Relaxed structures: P6/mmm SrAg5(0001) on P6/mmm ZrB2(0001)

1 cell of SrAg5(0001) on 3 of ZrB2(0001), with [2-1-10] along [1-100]; the film is strained by −3.8% and −3.8% in the plane and +3.3% along its normal. The learned potential PET-MAD placed the film on the substrate, for up to three pairs of terminations. DFT then relaxed up to 6 Å on each side of the interface, with the rest of the substrate held and the rest of the film rigid, and the same atoms of each slab alone.

The interface (15 Ag, 24 B, 3 Sr and 12 Zr atoms), relaxed in r2SCAN+rVV10:
54
Lattice="0 5.4812 0 -4.7469 -2.7406 0 0 0 40.32" pbc="T T F"
B -4.745 -0.916 6.946
B -1.583 0.911 6.946
B -3.162 1.825 6.946
B -3.165 3.652 6.946
B -0.001 3.652 6.946
B -1.58 4.566 6.946
Zr -3.165 -0.002 8.58
Zr -1.583 2.739 8.58
Zr -0.001 5.479 8.58
B -1.582 0.913 10.368
B -3.165 1.826 10.368
B 0 1.826 10.368
B -3.165 3.653 10.368
B 0 3.653 10.368
B -1.582 4.566 10.368
Zr -3.165 0 12.133
Zr 0 0 12.133
Zr -1.582 2.741 12.133
B -3.165 -1.827 13.906
B -1.582 -0.913 13.906
B -1.582 0.913 13.906
B -3.165 1.827 13.906
B 0 1.827 13.906
B 0 3.654 13.906
Zr -3.165 0 15.673
Zr 0 0 15.68
Zr -1.582 2.741 15.68
B -3.166 -1.818 17.453
B -4.739 -0.91 17.453
B -1.59 -0.909 17.454
B -4.739 0.909 17.454
B -1.59 0.91 17.453
B -3.163 1.819 17.453
Zr -0.001 0 19.125
Zr -1.582 2.742 19.125
Zr -3.165 0 19.243
Ag -0.793 1.371 21.59
Ag -3.165 2.743 21.59
Ag -0.79 4.111 21.594
Sr -3.165 0.002 23.59
Ag -1.578 2.751 23.981
Ag -0.006 5.474 23.981
Ag -0.792 1.373 26.297
Ag -3.165 2.742 26.297
Ag -0.792 4.113 26.306
Sr -3.165 0.002 28.634
Ag -0.001 0.003 28.634
Ag -1.583 2.743 28.634
Ag -0.792 1.371 30.984
Ag -3.163 2.744 30.986
Ag -0.791 4.111 30.983
Sr -3.168 0.006 33.117
Ag -0.008 0.007 33.376
Ag -1.588 2.745 33.39

The strained slab of P6/mmm SrAg5(0001) alone (15 Ag and 3 Sr atoms), relaxed in r2SCAN+rVV10:
18
Lattice="0 5.4812 0 -4.7469 -2.7406 0 0 0 25.6" pbc="T T F"
Ag -0.791 1.375 6.929
Ag -3.164 2.745 6.929
Ag -0.791 4.116 6.927
Sr -3.164 0.005 9.058
Ag -1.575 2.756 9.25
Ag -0.006 5.474 9.25
Ag -0.788 1.374 11.565
Ag -3.162 2.745 11.565
Ag -0.788 4.115 11.575
Ag -4.741 -2.737 13.916
Sr -3.159 0.004 13.916
Ag -1.577 2.744 13.916
Ag -0.786 1.372 16.266
Ag -3.157 2.745 16.268
Ag -0.785 4.112 16.265
Sr -3.162 0.007 18.399
Ag -0.002 0.008 18.658
Ag -1.582 2.747 18.672

The interface (15 Ag, 24 B, 3 Sr and 12 Zr atoms), relaxed in r2SCAN+rVV10:
54
Lattice="0 5.4812 0 -4.7469 -2.7406 0 0 0 40.32" pbc="T T F"
Zr -3.167 0.001 7.214
Zr -0.003 0.001 7.214
Zr -1.585 2.741 7.214
B -1.584 0.912 8.919
B -3.167 1.824 8.919
B -0.002 1.824 8.919
B -3.166 3.652 8.919
B -0.002 3.652 8.919
B -1.584 4.565 8.919
Zr -3.166 -0.001 10.728
Zr -0.002 -0.001 10.728
Zr -1.584 2.74 10.728
B -3.165 -1.827 12.484
B -1.582 -0.913 12.484
B -1.582 0.913 12.484
B -3.165 1.827 12.484
B 0 1.827 12.484
B 0 3.654 12.484
Zr -3.165 0 14.257
Zr 0 0 14.257
Zr -1.582 2.741 14.257
B -3.165 -1.827 16.023
B -1.583 0.913 16.023
B -3.164 1.827 16.023
B 0 1.827 16.023
B 0 3.654 16.023
B -1.582 4.567 16.023
Zr -3.164 0.001 17.797
Zr 0 0 17.794
Zr -1.583 2.739 17.797
B -3.177 -1.833 19.517
B -4.745 -0.928 19.517
B -1.573 0.908 19.518
B -3.174 1.832 19.519
B -0.001 3.667 19.517
B -1.569 4.573 19.517
Ag -3.164 -0.004 21.299
Ag -1.581 2.741 21.299
Sr -4.746 2.739 21.865
Ag -4.745 -0.002 23.739
Ag -2.371 1.368 23.735
Ag -2.372 4.108 23.74
Ag -3.157 0.007 26.077
Ag -1.586 2.726 26.077
Sr -4.744 2.737 26.24
Ag -4.745 -0.004 28.448
Ag -2.371 1.366 28.448
Ag -2.371 4.107 28.448
Ag -3.158 -0.001 30.768
Ag -1.579 2.743 30.768
Sr -4.741 2.74 30.893
Ag -2.378 -1.371 33.1
Ag -2.385 1.372 33.102
Ag -0.006 2.736 33.104

The strained slab of P6/mmm SrAg5(0001) alone (15 Ag and 3 Sr atoms), relaxed in r2SCAN+rVV10:
18
Lattice="0 5.4812 0 -4.7469 -2.7406 0 0 0 25.6" pbc="T T F"
Ag -3.162 0.001 6.949
Ag -1.586 2.729 6.948
Sr 0 5.476 7.164
Ag -2.373 1.364 9.319
Ag 0 2.735 9.324
Ag -2.373 4.105 9.324
Ag -3.153 0.01 11.66
Sr -4.745 2.734 11.689
Ag -1.59 2.717 11.66
Ag -4.743 -0.007 14.013
Ag -2.37 1.363 14.013
Ag -2.37 4.104 14.013
Ag -3.156 -0.004 16.332
Ag -1.578 2.74 16.333
Sr -4.739 2.737 16.457
Ag -2.383 1.369 18.667
Ag -0.004 2.733 18.669
Ag -2.377 4.107 18.665

The interface (15 Ag, 24 B, 3 Sr and 12 Zr atoms), relaxed in r2SCAN+rVV10:
54
Lattice="0 5.4812 0 -4.7469 -2.7406 0 0 0 40.32" pbc="T T F"
B -4.745 -0.916 6.905
B -1.583 0.911 6.905
B -3.162 1.825 6.905
B -3.165 3.652 6.905
B -0.001 3.652 6.905
B -1.58 4.566 6.905
Zr -3.165 -0.002 8.539
Zr -1.583 2.739 8.539
Zr -0.001 5.479 8.539
B -1.582 0.913 10.327
B -3.165 1.826 10.327
B 0 1.826 10.327
B -3.165 3.653 10.327
B 0 3.653 10.327
B -1.582 4.566 10.327
Zr -3.165 0 12.091
Zr 0 0 12.091
Zr -1.582 2.741 12.091
B -3.165 -1.827 13.865
B -1.582 -0.913 13.865
B -1.582 0.913 13.865
B -3.165 1.827 13.865
B 0 1.827 13.865
B 0 3.654 13.865
Zr -4.746 -2.74 15.635
Zr -3.164 0.002 15.634
Zr -1.583 2.742 15.634
B -3.165 -1.826 17.415
B -4.746 -0.912 17.408
B -1.581 -0.911 17.408
B -4.745 0.917 17.415
B -1.583 0.917 17.413
B -3.164 1.83 17.413
Zr -3.164 -0.013 19.122
Zr -0.014 0.012 19.125
Zr -1.568 2.752 19.122
Ag -4.735 -0.903 21.559
Ag -1.569 -0.901 21.559
Sr -3.16 1.848 22.293
Ag -3.163 -0.883 24.091
Ag -0.782 0.483 24.078
Ag -0.791 3.227 24.091
Ag -1.571 -0.859 26.435
Ag -0.007 1.85 26.435
Sr -3.162 1.867 26.563
Ag -3.163 -0.873 28.799
Ag -0.789 0.498 28.799
Ag -0.789 3.238 28.799
Ag -4.744 -0.867 31.119
Ag -1.576 -0.869 31.118
Sr -3.159 1.871 31.244
Ag -3.171 -0.873 33.455
Ag -0.803 0.504 33.453
Ag -0.796 3.242 33.451
